Relaxed point defects in CuBe2GaS4 (I-42m)

Each is one defect in a periodic cell, named by the atoms that it adds and removes. Nearby atoms may have rearranged, and its site needn't be the most stable one. Unless it was free, the lattice is the bulk crystal's, which may come from another functional.

Li in place of one Be atom (Be31Cu16Ga16LiS64, charge -1), relaxed in r2SCAN:
128
Lattice="10.1527 10.1527 0 -10.1527 10.1527 0 0 10.1527 10.2023" pbc="T T T"
Ga -7.612 7.616 0.003
Ga -2.539 7.605 0.004
Ga 2.533 7.61 0.006
Ga -7.595 12.644 0.022
Ga 7.594 12.724 0.019
Ga -2.536 17.76 0.004
S -1.378 3.932 1.319
S -8.792 11.304 1.323
S 1.265 6.35 1.394
S -3.849 6.372 1.386
S -6.318 8.864 1.387
S -1.271 8.893 1.39
S 3.807 8.892 1.389
S -3.813 11.425 1.391
S 1.261 11.424 1.39
S 6.332 11.418 1.395
S -6.344 13.969 1.396
S -1.274 13.964 1.39
S 3.8 13.964 1.391
S -3.821 16.495 1.388
S 1.258 16.498 1.387
S -1.28 19.037 1.393
Be -2.567 5.109 2.517
Be -7.589 10.138 2.518
Li -0.001 2.552 2.554
Be -5.076 7.624 2.55
Be -0.002 7.617 2.553
Be 5.077 7.623 2.555
Be -2.54 10.159 2.552
Be 2.541 10.16 2.554
Be -5.083 12.703 2.553
Be 0.001 12.699 2.552
Be 5.083 12.696 2.551
Be -2.542 15.238 2.553
Be 2.538 15.242 2.55
Be -7.591 15.266 2.588
Be 0.002 17.782 2.553
Be -2.562 20.285 2.588
S -1.269 6.356 3.708
S -3.795 8.881 3.717
S 1.276 8.888 3.716
S -6.338 11.422 3.712
S -1.264 11.427 3.714
S 3.808 11.429 3.715
S -3.796 13.959 3.717
S 1.276 13.962 3.715
S 6.35 13.965 3.711
S -6.315 16.535 3.719
S -1.265 16.5 3.714
S 3.808 16.507 3.715
S -3.824 19.005 3.719
S 1.281 19.03 3.712
S -8.753 14.063 3.786
S -1.383 21.476 3.783
Ga 0 10.147 5.112
Ga -5.076 10.151 5.1
Cu -2.537 12.681 5.107
Cu 2.536 12.682 5.107
Cu 7.596 12.694 5.117
Ga -10.112 15.243 5.086
Ga -5.082 15.225 5.103
Ga -0.003 15.224 5.11
Ga 5.075 15.218 5.099
Cu -7.614 17.761 5.108
Cu -2.538 17.755 5.107
Cu 2.53 17.755 5.107
Cu 7.622 17.757 5.106
Ga -5.071 20.299 5.102
Ga -0.042 20.279 5.087
Cu 2.558 22.824 5.121
S -1.281 8.89 6.504
S -3.814 11.429 6.497
S 1.262 11.431 6.499
S -6.351 13.968 6.504
S -1.277 13.958 6.498
S 3.799 13.959 6.496
S -8.89 16.529 6.517
S -3.815 16.504 6.492
S 1.267 16.496 6.506
S 6.34 16.504 6.491
S -6.351 19.038 6.491
S -1.277 19.011 6.516
S 3.798 19.035 6.491
S -3.815 21.573 6.503
S 1.252 21.567 6.473
S -1.264 24.125 6.472
Be -5.084 12.706 7.647
Be 5.082 12.691 7.647
Be 7.629 15.235 7.638
Be 2.525 20.316 7.639
Be 0 22.853 7.629
Be 0.006 7.631 7.661
Be -2.536 10.176 7.668
Be 2.548 10.165 7.655
Be -0.002 12.699 7.678
Be -7.617 15.248 7.653
Be -2.548 15.236 7.655
Be 2.535 15.222 7.669
Be -5.076 17.778 7.655
Be -0.008 17.769 7.66
Be 5.074 17.775 7.653
Be -2.534 20.306 7.653
S -1.273 11.435 8.835
S -3.829 13.964 8.79
S 1.284 13.95 8.836
S -6.337 16.503 8.816
S -1.268 16.503 8.804
S 3.815 16.499 8.816
S -8.872 19.038 8.804
S -3.802 19.041 8.816
S 1.271 19.04 8.809
S 6.347 19.041 8.813
S -6.312 21.577 8.793
S -1.256 21.578 8.809
S 3.809 21.573 8.803
S -3.797 24.12 8.801
S 1.27 24.117 8.809
S -1.26 26.653 8.811
Cu 0.012 15.236 10.19
Cu -5.074 20.297 10.2
Cu 0.001 20.298 10.2
Cu 5.076 20.303 10.2
Ga -2.539 22.837 10.196
Ga 2.539 22.84 10.197
Cu -5.077 25.363 10.2
Cu -0.001 25.371 10.2
Cu 5.074 25.372 10.199
Cu -0.013 30.427 10.19

Sn in place of one Ga atom (Be12Cu6Ga5S24Sn, charge -1), loosely relaxed in r2SCAN:
48
Lattice="2.5382 -7.6145 -5.1012 2.5382 7.6145 -5.1012 7.6145 -2.5382 5.1012" pbc="T T T"
Be 5.089 -2.512 -7.66
Be 7.559 -0.001 -7.662
S 3.581 1.476 -6.997
S 3.827 -3.8 -6.509
S 6.259 -1.204 -6.546
Cu 2.58 -2.475 -5.176
Cu 7.447 -2.481 -5.152
Ga 5.1 -5.079 -5.121
Cu 12.649 -2.524 -5.089
Ga 10.099 0.027 -5.104
Cu 2.68 2.423 -5.083
Cu 7.657 2.501 -5.054
Ga 5.083 5.023 -5.073
Sn 4.765 0.34 -4.921
S 3.797 -6.317 -3.761
S 8.737 -1.236 -3.812
S 6.341 -3.817 -3.697
S 11.397 -3.814 -3.733
S 3.847 3.76 -3.661
S 3.701 -1.531 -3.451
S 6.604 1.4 -3.412
Be 2.479 -4.99 -2.718
Be 10.052 -2.49 -2.74
Be 7.623 -5.081 -2.558
Be 2.542 -0.109 -2.463
Be 10.146 2.543 -2.525
Be 5.179 2.569 -2.461
Be 5.064 -2.654 -2.431
Be 7.688 -0.001 -2.435
S 8.881 -8.855 -1.382
S 6.321 -6.331 -1.424
S 8.9 -3.772 -1.438
S 3.84 1.251 -1.377
S 3.772 -3.936 -1.319
S 1.233 -1.297 -1.303
S 6.362 -1.307 -1.337
S 8.973 1.257 -1.28
S 6.342 3.894 -1.303
Ga 7.652 -2.553 0.029
Cu 5.086 -0.024 0.024
Ga 7.618 2.535 -0.013
S 8.834 -6.217 1.27
S 6.358 -3.779 1.429
S 3.797 -1.271 1.398
S 8.945 -1.316 1.421
S 6.357 1.253 1.394
Be 7.645 -0.005 2.549
Be 5.07 -2.509 2.574

Sn in place of one Ga atom (Be32Cu16Ga15S64Sn, charge +1), relaxed in r2SCAN:
128
Lattice="10.1527 10.1527 0 -10.1527 10.1527 0 0 10.1527 10.2023" pbc="T T T"
Cu 0.01 5.061 0
Ga -2.535 7.604 0.017
Ga 2.552 7.594 0.013
Cu -5.076 10.148 -0.001
Cu 0 10.138 0.001
Cu 5.075 10.126 -0.001
Ga -2.552 12.697 0.013
Ga 2.54 12.68 0.013
Cu 5.076 15.215 0
S -1.277 3.816 1.381
S -3.818 6.338 1.392
S 1.258 6.341 1.392
S -6.339 8.88 1.377
S -1.269 8.889 1.393
S 3.805 8.887 1.395
S -8.887 11.424 1.377
S -3.817 11.417 1.393
S 1.257 11.415 1.389
S 6.325 11.421 1.379
S -6.347 13.965 1.391
S -1.272 13.963 1.394
S 3.806 13.964 1.393
S -3.819 16.493 1.388
S 1.264 16.481 1.376
S -1.278 19.032 1.38
Be 0.03 2.589 2.501
Be 2.544 5.087 2.546
Be 5.073 7.613 2.547
Be 7.568 10.132 2.5
Be -7.567 10.188 2.495
Be -5.071 12.702 2.547
Be -2.546 15.23 2.547
Be -0.024 17.726 2.499
Be -2.54 5.085 2.552
Be -5.069 7.616 2.552
Be 0.002 7.621 2.555
Be -2.536 10.158 2.555
Be 2.533 10.155 2.554
Be -0.001 12.692 2.553
Be 5.071 12.697 2.552
Be 2.54 15.227 2.551
S 1.354 18.964 3.627
S -1.329 21.644 3.638
S -1.266 6.347 3.71
S -3.798 8.878 3.711
S 1.278 8.879 3.713
S -6.339 11.422 3.708
S -1.266 11.424 3.711
S 3.809 11.424 3.71
S -8.874 13.96 3.708
S -3.797 13.955 3.713
S 1.28 13.954 3.711
S 6.35 13.96 3.71
S -6.343 16.502 3.711
S -1.264 16.499 3.709
S 3.818 16.492 3.708
S -3.799 19.034 3.711
Ga 0 5.078 5.101
Ga -5.064 10.143 5.102
Ga -0.001 10.144 5.1
Ga 5.063 10.142 5.099
Cu -7.597 12.695 5.087
Cu -2.538 12.676 5.1
Cu 2.537 12.676 5.101
Cu 7.596 12.694 5.114
Ga -5.08 15.219 5.092
Ga -0.001 15.206 5.099
Ga 5.078 15.22 5.11
Cu -2.559 17.733 5.09
Cu 2.556 17.734 5.11
Cu -7.617 17.753 5.101
Cu 7.616 17.753 5.101
Sn 0.002 20.279 5.101
S -1.279 8.88 6.488
S -3.81 11.426 6.491
S 1.265 11.425 6.489
S -6.352 13.96 6.491
S -1.281 13.955 6.49
S 3.795 13.956 6.489
S -8.886 16.501 6.492
S -3.819 16.492 6.493
S 1.262 16.5 6.491
S 6.342 16.504 6.491
S -6.356 19.03 6.49
S 3.796 19.034 6.49
S -3.815 21.575 6.492
S -1.28 24.112 6.492
S -1.357 18.963 6.576
S 1.328 21.645 6.562
Be -0.003 7.622 7.647
Be -2.535 10.156 7.647
Be 2.534 10.158 7.646
Be -5.073 12.696 7.649
Be -0.002 12.692 7.647
Be -7.614 15.237 7.649
Be -2.541 15.226 7.65
Be -5.085 17.768 7.649
Be 5.069 12.701 7.654
Be 2.543 15.23 7.653
Be 7.607 15.24 7.655
Be 0.023 17.725 7.702
Be 5.077 17.767 7.654
Be -2.589 20.341 7.706
Be 2.582 20.285 7.7
Be -0.031 22.893 7.699
S -1.259 11.416 8.812
S -3.808 13.962 8.808
S 1.27 13.962 8.806
S -6.336 16.491 8.809
S -1.266 16.482 8.825
S 3.816 16.493 8.812
S -8.883 19.04 8.809
S -3.814 19.031 8.824
S 1.277 19.03 8.82
S 6.347 19.039 8.806
S -6.337 21.569 8.809
S -1.268 21.578 8.824
S 3.825 21.574 8.822
S -3.807 24.116 8.809
S 1.276 24.12 8.82
S -1.26 26.646 8.81
Ga -2.542 12.68 10.19
Ga 2.55 12.697 10.189
Ga 7.599 17.746 10.188
Ga -7.618 17.756 10.187
Cu -5.078 25.369 10.201
Cu -0.011 25.366 10.2
Cu -0.001 30.444 10.199

Sn in place of one Ga atom (Be32Cu16Ga15S64Sn, atomic moments summing to 0.7 μB), relaxed in r2SCAN:
128
Lattice="10.1527 10.1527 0 -10.1527 10.1527 0 0 10.1527 10.2023" pbc="T T T"
Ga -2.548 7.59 0.011
Ga 2.543 7.589 0.013
Cu -0.003 10.128 0.016
Cu -5.084 10.157 0.003
Ga -2.543 12.677 0.008
Ga 2.543 12.683 0.01
Cu -0.028 15.216 0.006
Cu 5.072 15.21 -0.001
S -1.292 3.849 1.341
S 6.281 11.427 1.341
S -3.828 6.335 1.398
S 1.262 6.329 1.4
S -6.331 8.874 1.365
S -1.279 8.874 1.4
S 3.804 8.872 1.401
S -8.898 11.415 1.365
S -3.822 11.415 1.398
S 1.26 11.415 1.395
S -6.353 13.954 1.387
S -1.28 13.958 1.396
S 3.799 13.966 1.399
S -3.821 16.485 1.384
S 1.262 16.469 1.364
S -1.286 19.03 1.36
Be -0.027 2.581 2.466
Be -2.547 5.082 2.549
Be -7.6 10.139 2.5
Be 7.555 10.166 2.459
Be 5.065 12.698 2.548
Be 0.001 17.742 2.496
Be -0.002 7.608 2.556
Be -2.544 10.149 2.555
Be 2.536 10.152 2.553
Be -5.085 12.689 2.553
Be -0.001 12.692 2.553
Be -7.617 15.217 2.556
Be -2.546 15.23 2.55
Be 2.533 15.231 2.552
Be -5.075 17.761 2.552
Be 5.073 17.766 2.552
S -1.421 21.703 3.484
S 1.36 18.929 3.582
S -1.269 6.337 3.716
S -3.806 8.874 3.717
S 1.276 8.874 3.713
S -6.359 11.408 3.702
S -1.269 11.418 3.71
S 3.81 11.419 3.712
S -8.891 13.931 3.699
S -3.806 13.953 3.71
S 1.274 13.955 3.715
S 6.345 13.958 3.706
S -6.343 16.49 3.709
S -1.265 16.503 3.699
S 3.804 16.499 3.711
S -3.79 19.035 3.696
Ga -0.004 10.139 5.098
Cu -2.544 12.674 5.098
Cu 2.535 12.675 5.101
Ga -5.08 15.216 5.103
Ga -0.004 15.225 5.098
Ga 5.07 15.217 5.091
Cu -7.616 17.746 5.098
Cu -2.546 17.749 5.084
Cu 2.526 17.75 5.113
Cu 7.61 17.747 5.102
Ga -5.071 20.292 5.095
Ga 5.063 20.29 5.101
Sn -0.036 20.354 5.105
Cu -2.537 22.818 5.1
Cu 2.54 22.825 5.095
Ga -0.001 25.356 5.098
S -1.282 8.875 6.488
S -3.819 11.421 6.484
S 1.261 11.42 6.487
S -6.355 13.958 6.49
S -1.283 13.957 6.482
S 3.8 13.952 6.486
S -8.89 16.49 6.484
S -3.82 16.494 6.491
S 1.255 16.5 6.502
S 6.338 16.486 6.486
S -6.353 19.028 6.481
S 3.786 19.031 6.5
S -3.796 21.558 6.494
S -1.265 24.08 6.492
S -1.387 18.9 6.648
S 1.408 21.686 6.681
Be -0.004 7.61 7.643
Be -2.547 10.153 7.644
Be 2.538 10.151 7.642
Be -5.079 12.696 7.649
Be -0.008 12.692 7.643
Be 5.081 12.687 7.642
Be -2.545 15.227 7.648
Be 2.539 15.227 7.647
Be 5.07 17.758 7.643
Be -2.539 25.366 7.64
Be -7.613 15.235 7.652
Be -0.012 17.727 7.714
Be -5.084 17.765 7.65
Be -2.57 20.282 7.71
Be 2.584 20.313 7.726
Be 0.024 22.876 7.72
S -1.269 11.417 8.802
S -3.813 13.964 8.798
S 1.275 13.955 8.8
S -6.336 16.489 8.807
S -1.273 16.456 8.843
S 3.815 16.484 8.811
S -8.88 19.03 8.799
S -3.839 19.023 8.847
S 1.277 19.024 8.835
S 6.343 19.022 8.796
S -6.335 21.567 8.799
S -1.262 21.563 8.831
S -3.804 24.104 8.808
S -1.267 26.631 8.796
S 3.853 21.577 8.851
S 1.281 24.149 8.851
Cu 0.028 15.213 10.194
Ga 7.605 17.74 10.182
Cu 5.069 20.247 10.196
Cu 10.147 20.286 10.182
Ga -7.612 22.83 10.189
Ga 7.599 22.836 10.187
Cu -5.078 25.357 10.198
Ga 2.537 27.902 10.192

Bi in place of one S atom (Be12BiCu6Ga6S23, charge -1), relaxed in r2SCAN:
48
Lattice="2.5382 -7.6145 -5.1012 2.5382 7.6145 -5.1012 7.6145 -2.5382 5.1012" pbc="T T T"
Be 5.066 -2.518 -7.683
Be 7.761 -0.139 -7.51
Be 4.947 2.684 -7.503
S 3.816 -3.751 -6.566
S 6.356 -1.352 -6.425
S 3.733 1.273 -6.407
Ga 5.113 -5.038 -5.166
Cu 7.688 -2.559 -5.068
Cu 2.568 -2.548 -5.105
Ga 5.089 -0.009 -5.113
Bi 3.693 -6.463 -3.676
S 6.403 -3.776 -3.692
S 11.357 -3.834 -3.731
S 3.824 -1.276 -3.711
S 8.922 -1.253 -3.702
S 6.383 1.27 -3.749
S 3.814 3.846 -3.737
Be 5.1 -2.548 -2.562
Be 2.565 0.023 -2.568
Be 7.629 0.004 -2.565
Be 5.103 2.545 -2.616
Be 7.599 -5.078 -2.546
Be 10.145 -2.536 -2.535
S 1.281 -1.287 -1.462
S 3.87 1.301 -1.483
S 8.85 -8.873 -1.449
S 8.89 -3.815 -1.379
S 6.356 -1.253 -1.397
S 8.871 1.28 -1.395
S 6.35 3.803 -1.415
S 6.395 -6.362 -1.338
S 3.803 -3.753 -1.346
Cu 9.962 4.887 -0.216
Ga 7.691 -7.598 0.031
Cu 5.088 -5.067 -0.032
Ga 2.552 -2.461 0.011
Ga 7.624 -2.528 -0.009
Cu 5.048 0.007 -0.034
Cu 10.106 0.041 0.042
Ga 7.566 2.512 0
S 8.868 -6.27 1.425
S 6.345 -3.805 1.368
S 3.876 -1.292 1.415
S 8.869 -1.257 1.404
S 6.302 1.248 1.385
Be 7.593 -5.053 2.526
Be 5.094 -2.559 2.524
Be 7.611 0.021 2.548

Bi in place of one S atom (Be12BiCu6Ga6S23, charge +1), loosely relaxed in r2SCAN:
48
Lattice="2.5382 -7.6145 -5.1012 2.5382 7.6145 -5.1012 7.6145 -2.5382 5.1012" pbc="T T T"
Be 5.128 -2.502 -7.659
Be 7.786 -0.264 -7.495
Be 4.794 2.681 -7.477
S 3.796 -3.705 -6.597
S 6.373 -1.366 -6.388
S 3.709 1.265 -6.372
Ga 5.115 -5.041 -5.378
Ga 5.095 -0.006 -5.077
Cu 7.63 -2.635 -4.993
Ga 10.142 0.019 -5.037
S 6.275 -3.885 -3.708
S 11.456 -3.734 -3.68
S 3.804 -1.291 -3.728
S 8.878 -1.282 -3.677
S 6.397 1.274 -3.734
S 3.834 3.844 -3.711
Bi 3.755 -6.404 -3.62
Be 7.595 -5.098 -2.56
Be 5.05 -2.557 -2.567
Be 2.593 0.033 -2.607
Be 5.15 2.561 -2.61
Be 10.119 -2.516 -2.488
Be 7.606 0.002 -2.537
S 3.915 1.277 -1.512
S 8.893 -8.799 -1.401
S 6.353 -6.378 -1.375
S 3.775 -3.819 -1.379
S 8.859 -3.832 -1.395
S 6.332 -1.281 -1.406
S 1.343 -1.238 -1.402
S 8.892 1.289 -1.376
S 6.374 3.841 -1.386
Cu 9.912 4.848 -0.273
Cu 5.096 -5.071 -0.018
Cu 10.147 -5.086 -0.007
Ga 2.581 -2.516 0.033
Ga 7.615 -2.53 -0.01
Cu 5.094 0.03 -0.024
Ga 7.621 2.556 -0.005
Cu 10.11 0.062 0.073
S 8.826 -6.262 1.415
S 6.346 -3.804 1.386
S 3.918 -1.303 1.389
S 8.868 -1.261 1.402
S 6.347 1.296 1.365
Be 7.578 -5.038 2.55
Be 5.118 -2.555 2.537
Be 7.636 0.058 2.505

Bi in place of one S atom (Be12BiCu6Ga6S23, atomic moments summing to 0.7 μB), loosely relaxed in r2SCAN:
48
Lattice="2.5382 -7.6145 -5.1012 2.5382 7.6145 -5.1012 7.6145 -2.5382 5.1012" pbc="T T T"
Be 5.099 -2.512 -7.669
Be 7.771 -0.216 -7.511
Be 4.859 2.681 -7.502
S 3.812 -3.73 -6.579
S 6.366 -1.359 -6.408
S 3.72 1.272 -6.39
Ga 5.133 -5.029 -5.268
Cu 2.556 -2.545 -5.108
Ga 5.094 -0.005 -5.097
Cu 7.673 -2.582 -5.038
Bi 3.713 -6.447 -3.655
S 6.357 -3.815 -3.709
S 11.389 -3.803 -3.699
S 3.819 -1.28 -3.72
S 8.904 -1.263 -3.686
S 6.39 1.274 -3.742
S 3.827 3.847 -3.726
Be 7.596 -5.084 -2.559
Be 5.084 -2.551 -2.571
Be 2.584 0.032 -2.588
Be 7.619 0.005 -2.552
Be 5.128 2.555 -2.614
Be 10.131 -2.527 -2.51
S 3.895 1.292 -1.498
S 8.875 -8.831 -1.42
S 6.366 -6.371 -1.368
S 3.789 -3.792 -1.377
S 8.874 -3.824 -1.386
S 1.315 -1.259 -1.429
S 6.349 -1.266 -1.402
S 8.881 1.287 -1.386
S 6.363 3.825 -1.406
Cu 9.913 4.846 -0.242
Ga 7.635 -7.592 0.044
Cu 5.09 -5.069 -0.031
Ga 2.572 -2.498 0.014
Ga 7.621 -2.528 -0.008
Cu 5.074 0.019 -0.034
Ga 7.582 2.533 -0.006
Cu 10.107 0.054 0.056
S 8.842 -6.262 1.412
S 6.346 -3.805 1.376
S 3.9 -1.303 1.397
S 8.87 -1.258 1.404
S 6.325 1.271 1.377
Be 7.588 -5.042 2.539
Be 5.111 -2.557 2.532
Be 7.628 0.043 2.527

P in place of one S atom (Be12Cu6Ga6PS23, charge +1), loosely relaxed in r2SCAN:
48
Lattice="2.5382 -7.6145 -5.1012 2.5382 7.6145 -5.1012 7.6145 -2.5382 5.1012" pbc="T T T"
Be 5.092 -2.504 -7.696
Be 5.061 2.652 -7.525
S 3.72 -3.751 -6.644
S 6.344 -1.266 -6.497
S 3.811 1.273 -6.474
Ga 4.798 -5.338 -5.55
Cu 7.854 -2.312 -5.294
Cu 2.696 -7.442 -5.086
Ga 5.081 -0.002 -5.091
Cu 2.544 2.548 -5.092
Ga 10.228 -0.019 -4.989
Cu 7.629 2.545 -5.048
Ga 5.067 5.164 -5.006
S 3.781 -1.337 -3.791
S 11.505 -3.698 -3.75
S 8.884 -1.288 -3.653
S 6.356 1.257 -3.706
S 3.799 3.826 -3.701
S 5.808 -4.346 -3.582
P 4.167 -5.982 -3.448
Be 2.546 -0.056 -2.662
Be 5.088 2.546 -2.599
Be 7.567 -5.216 -2.526
Be 4.931 -2.597 -2.523
Be 10.168 -2.548 -2.531
Be 7.59 -0.004 -2.529
Be 10.151 2.564 -2.507
Be 5.206 -7.62 -2.444
S 8.825 -3.849 -1.472
S 6.304 -1.343 -1.461
S 3.84 1.189 -1.535
S 8.935 -8.836 -1.368
S 1.307 -1.209 -1.361
S 8.886 1.271 -1.376
S 6.355 3.805 -1.404
S 6.405 -6.386 -1.234
S 3.768 -3.757 -1.23
Cu 10.086 -5.109 -0.064
Cu 5.068 -0.032 -0.066
Ga 7.593 -2.572 -0.043
Ga 7.655 2.583 -0.003
S 8.866 -1.285 1.332
S 6.313 1.285 1.299
S 6.362 -3.799 1.424
S 3.871 -1.229 1.443
S 8.907 -6.3 1.462
Be 7.562 0.023 2.434
Be 5.118 -2.528 2.569

P in place of one S atom (Be32Cu16Ga16PS63, charge -1), relaxed in r2SCAN:
128
Lattice="10.1527 10.1527 0 -10.1527 10.1527 0 0 10.1527 10.2023" pbc="T T T"
Ga -2.51 2.532 0.009
Ga -7.616 7.637 0.009
Ga 2.54 7.599 0.003
Cu 0.002 10.144 0.001
Cu 5.08 10.144 0.002
Cu -10.136 10.159 0.009
Ga -2.546 12.685 0.001
Ga 2.54 12.689 0
Cu 0.001 15.223 0.002
Ga -2.541 17.757 0.013
Ga -7.682 12.616 0.071
S -1.282 3.834 1.399
S -3.815 6.347 1.391
S 1.261 6.342 1.391
S -6.329 8.88 1.402
S -1.273 8.891 1.388
S 3.805 8.889 1.393
P -8.943 11.373 1.42
S -3.82 11.424 1.39
S 1.262 11.425 1.393
S 6.343 11.422 1.386
S -6.335 13.979 1.383
S -1.274 13.968 1.392
S 3.806 13.969 1.391
S -3.824 16.491 1.395
S 1.259 16.505 1.387
S -1.282 19.033 1.384
Be -2.538 5.087 2.545
Be -5.073 7.623 2.545
Be 0.002 7.619 2.548
Be -7.633 10.176 2.536
Be -2.543 10.164 2.548
Be -10.139 12.682 2.535
Be -5.094 12.715 2.545
Be 5.087 12.698 2.546
Be -7.599 15.219 2.545
Be 2.536 15.247 2.547
Be 2.542 10.161 2.555
Be -0.001 12.703 2.554
Be -2.543 15.238 2.557
Be -5.076 17.771 2.558
Be 0 17.787 2.554
Be -2.529 20.312 2.555
S -1.263 6.353 3.712
S -3.794 8.883 3.713
S 1.277 8.885 3.713
S -6.328 11.431 3.72
S -1.264 11.426 3.712
S 3.818 11.429 3.71
S -8.868 13.968 3.719
S -3.796 13.961 3.719
S 1.279 13.966 3.712
S 6.355 13.963 3.713
S -6.342 16.507 3.718
S -1.266 16.503 3.712
S 3.813 16.504 3.712
S -3.8 19.035 3.715
S 1.28 19.01 3.734
S -1.293 21.581 3.731
Ga -5.076 10.16 5.096
Ga 0.006 10.154 5.112
Cu -2.536 12.683 5.104
Cu 2.54 12.682 5.101
Ga -10.133 15.22 5.095
Ga -5.075 15.226 5.102
Ga -0.002 15.229 5.107
Ga 5.078 15.225 5.104
Cu 2.542 17.749 5.114
Cu -7.613 17.761 5.105
Cu -2.536 17.759 5.105
Cu 7.617 17.758 5.103
Ga -5.071 20.298 5.109
Ga -0.005 20.298 5.08
Cu -2.545 22.839 5.113
Cu 2.541 22.833 5.1
S -1.278 8.885 6.49
S -3.811 11.432 6.494
S 1.271 11.434 6.496
S -6.353 13.965 6.494
S -1.279 13.963 6.491
S 3.8 13.963 6.488
S -8.886 16.506 6.494
S -3.81 16.507 6.496
S 1.265 16.503 6.498
S 6.345 16.508 6.496
S -6.353 19.038 6.493
S -1.277 19.039 6.495
S 3.804 19.039 6.493
S -3.812 21.583 6.496
S 1.262 21.577 6.49
S -1.275 24.119 6.493
Be 2.537 20.314 7.648
Be 0 22.851 7.648
Be 0.007 7.625 7.653
Be -2.537 10.17 7.652
Be -5.073 12.705 7.653
Be 0.01 12.713 7.671
Be 5.066 12.692 7.659
Be -7.61 15.246 7.655
Be -2.537 15.237 7.656
Be 2.529 15.227 7.66
Be 7.62 15.238 7.655
Be -5.079 17.778 7.657
Be -0.003 17.776 7.651
Be 5.076 17.78 7.657
Be -7.6 20.328 7.674
Be -2.539 20.313 7.651
S -1.268 11.417 8.798
S -3.798 13.963 8.818
S 1.292 13.967 8.803
S -6.338 16.504 8.821
S -1.257 16.498 8.816
S 3.818 16.499 8.809
S -8.887 19.035 8.798
S -3.804 19.046 8.815
S 1.276 19.039 8.815
S 6.353 19.041 8.814
S -6.331 21.596 8.806
S -1.26 21.576 8.816
S 3.817 21.576 8.814
S -3.801 24.12 8.807
S 1.274 24.12 8.812
S -1.261 26.654 8.816
Cu 0.01 15.205 10.196
Ga -2.541 17.761 10.198
Cu -5.091 20.304 10.198
Cu -5.076 25.37 10.197
Cu 5.08 25.375 10.201

P in place of one S atom (Be32Cu16Ga16PS63, atomic moments summing to 0.7 μB), relaxed in r2SCAN:
128
Lattice="10.1527 10.1527 0 -10.1527 10.1527 0 0 10.1527 10.2023" pbc="T T T"
Ga -2.537 7.608 -0.001
Ga 2.534 7.604 0.003
Cu 0.003 10.143 0.002
Cu 5.076 10.145 0.006
Ga -2.54 12.68 0.003
Ga 2.541 12.687 0.004
Ga 7.61 12.71 0.019
Cu -5.083 15.21 0.022
Cu 0.008 15.219 0.004
Cu 5.08 15.221 0.001
Ga -2.533 17.763 0.002
Ga 2.562 17.756 0.02
S -1.289 3.842 1.401
S -3.813 6.346 1.393
S 1.258 6.339 1.39
S -6.32 8.87 1.401
S -1.27 8.889 1.391
S 3.804 8.888 1.392
P -8.928 11.387 1.414
S -3.819 11.418 1.39
S 1.263 11.423 1.392
S 6.336 11.425 1.393
S -6.367 13.944 1.371
S -1.27 13.966 1.389
S 3.809 13.969 1.393
S -3.811 16.501 1.393
S 1.264 16.497 1.395
S -1.262 19.05 1.424
Be 0.002 7.62 2.55
Be -2.537 10.162 2.549
Be -5.095 12.693 2.541
Be 10.113 12.69 2.543
Be -7.618 15.214 2.542
Be 2.527 20.271 2.542
Be -2.545 5.096 2.557
Be -5.062 7.617 2.556
Be 5.07 7.623 2.556
Be 2.539 10.161 2.553
Be 7.603 10.177 2.579
Be 0.004 12.702 2.552
Be 5.079 12.704 2.557
Be -2.536 15.227 2.555
Be 2.546 15.239 2.557
Be 0.02 17.762 2.581
S -1.263 6.355 3.719
S -3.789 8.885 3.719
S 1.279 8.883 3.713
S -6.353 11.418 3.71
S -1.263 11.429 3.709
S 3.815 11.428 3.712
S -8.882 13.947 3.711
S -3.806 13.953 3.705
S 1.282 13.964 3.713
S 6.357 13.964 3.719
S -6.345 16.494 3.704
S -1.269 16.496 3.715
S 3.82 16.504 3.717
S -3.803 19.033 3.717
S 1.281 19.003 3.745
S -1.293 21.581 3.741
Ga -5.078 10.151 5.098
Ga 0.008 10.156 5.1
Cu -2.541 12.684 5.096
Cu 2.545 12.687 5.101
Ga -10.145 15.22 5.099
Ga -5.078 15.221 5.098
Ga 0.006 15.227 5.106
Ga 5.081 15.227 5.108
Cu 2.556 17.745 5.123
Cu -7.61 17.752 5.096
Cu -2.535 17.757 5.105
Cu 7.622 17.762 5.11
Ga -5.072 20.306 5.108
Ga -0.001 20.297 5.098
Cu -2.545 22.847 5.122
Cu 2.541 22.834 5.104
S -1.268 8.892 6.498
S -3.804 11.43 6.494
S 1.274 11.434 6.491
S -6.354 13.959 6.492
S -1.283 13.964 6.482
S 3.806 13.965 6.491
S -8.883 16.508 6.494
S -3.812 16.503 6.489
S 1.267 16.506 6.496
S 6.35 16.51 6.501
S -6.35 19.031 6.482
S -1.277 19.034 6.496
S 3.809 19.04 6.501
S -3.806 21.58 6.498
S 1.265 21.578 6.494
S -1.273 24.12 6.5
Be 0.004 7.623 7.648
Be 2.57 10.177 7.642
Be 0.018 12.73 7.64
Be 5.081 12.7 7.649
Be -2.536 15.24 7.65
Be 2.544 15.241 7.648
Be -2.531 10.165 7.651
Be -5.076 12.699 7.653
Be -7.612 15.238 7.653
Be 7.621 15.241 7.657
Be -5.073 17.776 7.65
Be -0.001 17.774 7.654
Be 5.083 17.78 7.658
Be -2.536 20.311 7.655
Be 2.539 20.313 7.655
Be 0.002 22.85 7.655
S -1.255 11.455 8.815
S -3.804 13.967 8.81
S 1.283 13.983 8.785
S -6.333 16.497 8.812
S -1.259 16.496 8.813
S 3.823 16.501 8.816
S -8.848 19.041 8.811
S -3.803 19.04 8.812
S 1.274 19.04 8.815
S 6.359 19.051 8.822
S -6.316 21.583 8.79
S -1.258 21.573 8.816
S 3.819 21.575 8.816
S -3.798 24.122 8.816
S 1.277 24.118 8.813
S -1.249 26.658 8.821
Ga 2.474 12.623 10.186
Cu 0.004 15.208 10.197
Cu -5.083 20.296 10.198
Cu -0.018 30.431 10.198
